Relaxed surfaces of Hf3InN (Pm-3m)

Miller indices refer to the conventional cell with roughly a = 4.5 Å. A slab's termination, or an adsorbate's site, needn't be the most stable one. Unless it was free, the lattice is the bulk crystal's, which may come from another functional.

A (111) slab (18 Hf, 6 In and 6 N atoms), relaxed in r2SCAN with the first 10 atoms held:
30
Lattice="6.2968 0 0 3.1484 5.4532 0 0 0 29.1386" pbc="T T F"
In 0 0 12.641
Hf 3.148 0 12.641
Hf 1.574 2.727 12.641
Hf 4.723 2.727 12.641
N 3.148 1.818 13.927
Hf 1.574 0.909 15.212
Hf 4.723 0.909 15.212
Hf 3.148 3.635 15.212
In 6.297 3.635 15.212
N 0 0 16.497
In 6.297 3.635 7.279
Hf 1.541 0.89 7.551
Hf 4.756 0.89 7.551
Hf 3.148 3.674 7.551
N 0 0 8.801
In 3.148 1.818 10.019
Hf 6.297 1.825 10.081
Hf 4.729 4.541 10.081
Hf 7.865 4.541 10.081
N 6.297 3.635 11.362
In 3.148 1.818 17.83
Hf 6.297 1.827 17.77
Hf 4.73 4.54 17.77
Hf 7.863 4.54 17.77
N 6.297 3.635 19.112
In 0 0 20.39
Hf 4.764 2.75 20.431
Hf 7.83 2.75 20.431
Hf 6.297 5.406 20.431
N 3.148 1.818 21.219

A (100) slab (9 Hf, 3 In and 3 N atoms), relaxed in r2SCAN with the first 5 atoms held:
15
Lattice="4.4525 0 0 0 4.4525 0 0 0 26.1313" pbc="T T F"
In 0 0 11.953
Hf 2.226 2.226 11.953
Hf 2.226 0 14.179
Hf 0 2.226 14.179
N 2.226 2.226 14.179
In 0 0 7.523
Hf 2.226 2.226 7.6
N 2.226 2.226 9.674
Hf 2.226 0 9.837
Hf 0 2.226 9.837
In 0 0 16.429
Hf 2.226 2.226 16.404
Hf 2.226 0 18.539
Hf 0 2.226 18.539
N 2.226 2.226 18.815

A (110) slab (30 Hf, 10 In and 10 N atoms), relaxed in r2SCAN with the first 26 atoms held:
50
Lattice="6.2968 0 0 0 8.905 0 0 0 30.742" pbc="T T F"
Hf 0 0 12.223
In 3.148 0 12.223
N 0 2.226 12.223
Hf 0 4.453 12.223
In 3.148 4.453 12.223
N 0 6.679 12.223
Hf 1.574 2.226 13.797
Hf 4.723 2.226 13.797
Hf 1.574 6.679 13.797
Hf 4.723 6.679 13.797
In 0 0 15.371
Hf 3.148 0 15.371
N 3.148 2.226 15.371
In 0 4.453 15.371
Hf 3.148 4.453 15.371
N 3.148 6.679 15.371
Hf 1.574 2.226 16.945
Hf 4.723 2.226 16.945
Hf 1.574 6.679 16.945
Hf 4.723 6.679 16.945
Hf 0 0 18.519
In 3.148 0 18.519
N 0 2.226 18.519
Hf 0 4.453 18.519
In 3.148 4.453 18.519
N 0 6.679 18.519
Hf 1.671 6.679 7.663
Hf 4.626 6.679 7.663
Hf 3.148 0.117 9.041
Hf 3.148 4.335 9.041
In 0 4.475 8.998
In 0 8.882 8.998
N 3.148 2.226 9.154
N 3.148 6.679 9.17
Hf 1.511 2.226 10.586
Hf 4.786 2.226 10.586
Hf 1.57 6.679 10.69
Hf 4.727 6.679 10.69
Hf 1.57 2.226 20.052
Hf 4.727 2.226 20.052
Hf 1.511 6.679 20.156
Hf 4.786 6.679 20.156
N 3.148 2.226 21.572
N 3.148 6.679 21.588
In 0 0.023 21.744
In 0 4.43 21.744
Hf 3.148 4.57 21.701
Hf 3.148 8.788 21.701
Hf 1.671 2.226 23.079
Hf 4.626 2.226 23.079

A (111) slab (36 Hf, 12 In and 12 N atoms), relaxed in r2SCAN with the first 22 atoms held:
60
Lattice="6.2968 0 0 0 10.9064 0 0 0 30.4239" pbc="T T F"
N 0 3.635 12.641
N 3.148 9.089 12.641
Hf 0 1.818 13.927
In 3.148 1.818 13.927
Hf 1.574 4.544 13.927
Hf 4.723 4.544 13.927
In 0 7.271 13.927
Hf 3.148 7.271 13.927
Hf 1.574 9.997 13.927
Hf 4.723 9.997 13.927
N 0 0 15.212
N 3.148 5.453 15.212
Hf 1.574 0.909 16.497
Hf 4.723 0.909 16.497
In 0 3.635 16.497
Hf 3.148 3.635 16.497
Hf 1.574 6.362 16.497
Hf 4.723 6.362 16.497
Hf 0 9.089 16.497
In 3.148 9.089 16.497
N 3.148 1.818 17.783
N 0 7.271 17.783
N 0 10.9 7.926
In 0 3.668 8.644
Hf 1.617 0.926 8.714
Hf 4.68 0.926 8.714
Hf 0 9.031 8.713
In 3.148 9.053 8.701
Hf 3.148 3.609 8.845
Hf 1.535 6.388 8.813
Hf 4.762 6.388 8.813
N 3.148 1.816 10.04
N 0 7.276 10.067
In 0 0.008 11.313
In 3.148 5.453 11.301
Hf 3.148 10.903 11.349
Hf 1.574 2.719 11.372
Hf 4.723 2.719 11.372
Hf 0 5.46 11.384
Hf 1.57 8.19 11.366
Hf 4.727 8.19 11.366
Hf 3.148 10.899 19.04
In 0 0 19.123
Hf 1.574 2.734 19.052
Hf 4.723 2.734 19.052
In 3.148 5.445 19.111
Hf 0 5.457 19.075
Hf 1.579 8.17 19.058
Hf 4.718 8.17 19.058
N 0 3.637 20.384
N 3.148 9.083 20.357
Hf 0 1.844 21.579
Hf 1.613 9.972 21.611
Hf 4.684 9.972 21.611
Hf 1.532 4.527 21.709
Hf 4.765 4.527 21.709
In 0 7.307 21.723
Hf 3.148 7.329 21.711
In 3.148 1.785 21.78
N 3.148 5.46 22.498

A (311) slab (24 Hf, 8 In and 8 N atoms), relaxed in r2SCAN with the first 14 atoms held:
40
Lattice="6.2968 0 0 3.1484 10.442 0 0 0 25.7398" pbc="T T F"
Hf 1.574 4.272 11.527
Hf 4.723 4.272 11.527
Hf 3.148 9.493 11.527
In 6.297 9.493 11.527
N 3.148 2.848 12.199
Hf 1.574 1.424 12.87
Hf 4.723 1.424 12.87
In 3.148 6.645 12.87
Hf 6.297 6.645 12.87
N 0 0 13.541
Hf 3.148 3.797 14.212
In 6.297 3.797 14.212
Hf 4.723 9.018 14.212
Hf 7.871 9.018 14.212
In 6.297 7.568 7.591
Hf 3.148 7.504 7.696
N 3.148 0.71 8.558
Hf 4.683 9.95 8.761
Hf 7.911 9.95 8.761
In 3.148 4.818 8.864
Hf 6.297 4.746 8.952
N 3.148 8.542 9.508
In 6.297 1.878 10.144
Hf 3.148 2.054 10.067
Hf 4.718 7.15 10.293
Hf 7.876 7.15 10.293
N 6.297 5.681 10.833
N 6.297 7.558 14.934
In 3.148 0.931 15.498
Hf 6.297 0.917 15.559
Hf 4.703 6.135 15.66
Hf 7.891 6.135 15.66
N 3.148 4.777 16.385
Hf 1.577 3.256 16.775
Hf 4.719 3.256 16.775
Hf 6.297 8.487 16.869
In 3.148 8.514 17.064
N 6.297 2.005 17.723
Hf 1.588 0.537 18.004
Hf 4.709 0.537 18.004

A (221) slab (21 Hf, 7 In and 7 N atoms), relaxed in r2SCAN with the first 12 atoms held:
35
Lattice="6.2968 0 0 3.1484 9.4452 0 0 0 25.3892" pbc="T T F"
In 3.148 7.346 11.21
Hf 6.297 7.346 11.21
N 3.148 0 11.953
Hf 1.574 4.723 11.953
Hf 4.723 4.723 11.953
Hf 3.148 2.099 12.695
In 6.297 2.099 12.695
N 3.148 4.198 13.437
Hf 4.723 8.92 13.437
Hf 7.871 8.92 13.437
Hf 3.148 6.297 14.179
In 6.297 6.297 14.179
Hf 1.486 1.559 7.644
Hf 4.811 1.559 7.644
In 6.297 8.36 8.068
Hf 3.148 8.372 8.285
N 6.297 1.028 9.049
Hf 4.772 5.736 8.952
Hf 7.822 5.736 8.952
In 3.148 3.152 9.66
Hf 6.297 3.144 9.821
N 6.297 5.276 10.438
Hf 1.591 0.491 10.471
Hf 4.706 0.491 10.471
Hf 1.63 3.651 14.984
Hf 4.667 3.651 14.984
N 3.148 8.459 14.97
In 3.148 1.003 15.749
Hf 6.297 1.051 15.829
N 6.297 3.142 16.253
Hf 4.683 7.828 16.451
Hf 7.911 7.828 16.451
In 3.148 5.211 17.119
Hf 6.297 5.024 17.306
N 6.297 7.02 17.403

A (211) slab (18 Hf, 6 In and 6 N atoms), relaxed in r2SCAN with the first 10 atoms held:
30
Lattice="6.2968 0 0 0 7.712 0 0 0 24.9975" pbc="T T F"
N 0 1.285 11.135
In 0 5.141 11.135
Hf 3.148 5.141 11.135
Hf 1.574 0 12.044
Hf 4.723 0 12.044
Hf 0 2.571 12.953
In 3.148 2.571 12.953
N 3.148 6.427 12.953
Hf 1.574 5.141 13.862
Hf 4.723 5.141 13.862
In 0 2.704 7.556
Hf 3.148 2.571 7.708
N 0 6.31 7.91
Hf 1.613 5.166 8.341
Hf 4.684 5.166 8.341
Hf 0 0.144 9.209
In 3.148 0.007 9.319
N 3.148 3.889 9.31
Hf 1.588 2.591 10.29
Hf 4.709 2.591 10.29
Hf 3.148 0.084 14.689
In 0 7.691 14.71
N 0 3.875 14.846
Hf 1.597 2.549 15.769
Hf 4.7 2.549 15.769
N 3.148 1.301 16.703
Hf 0 4.932 16.712
In 3.148 5.103 16.654
Hf 1.56 7.567 17.191
Hf 4.737 7.567 17.191
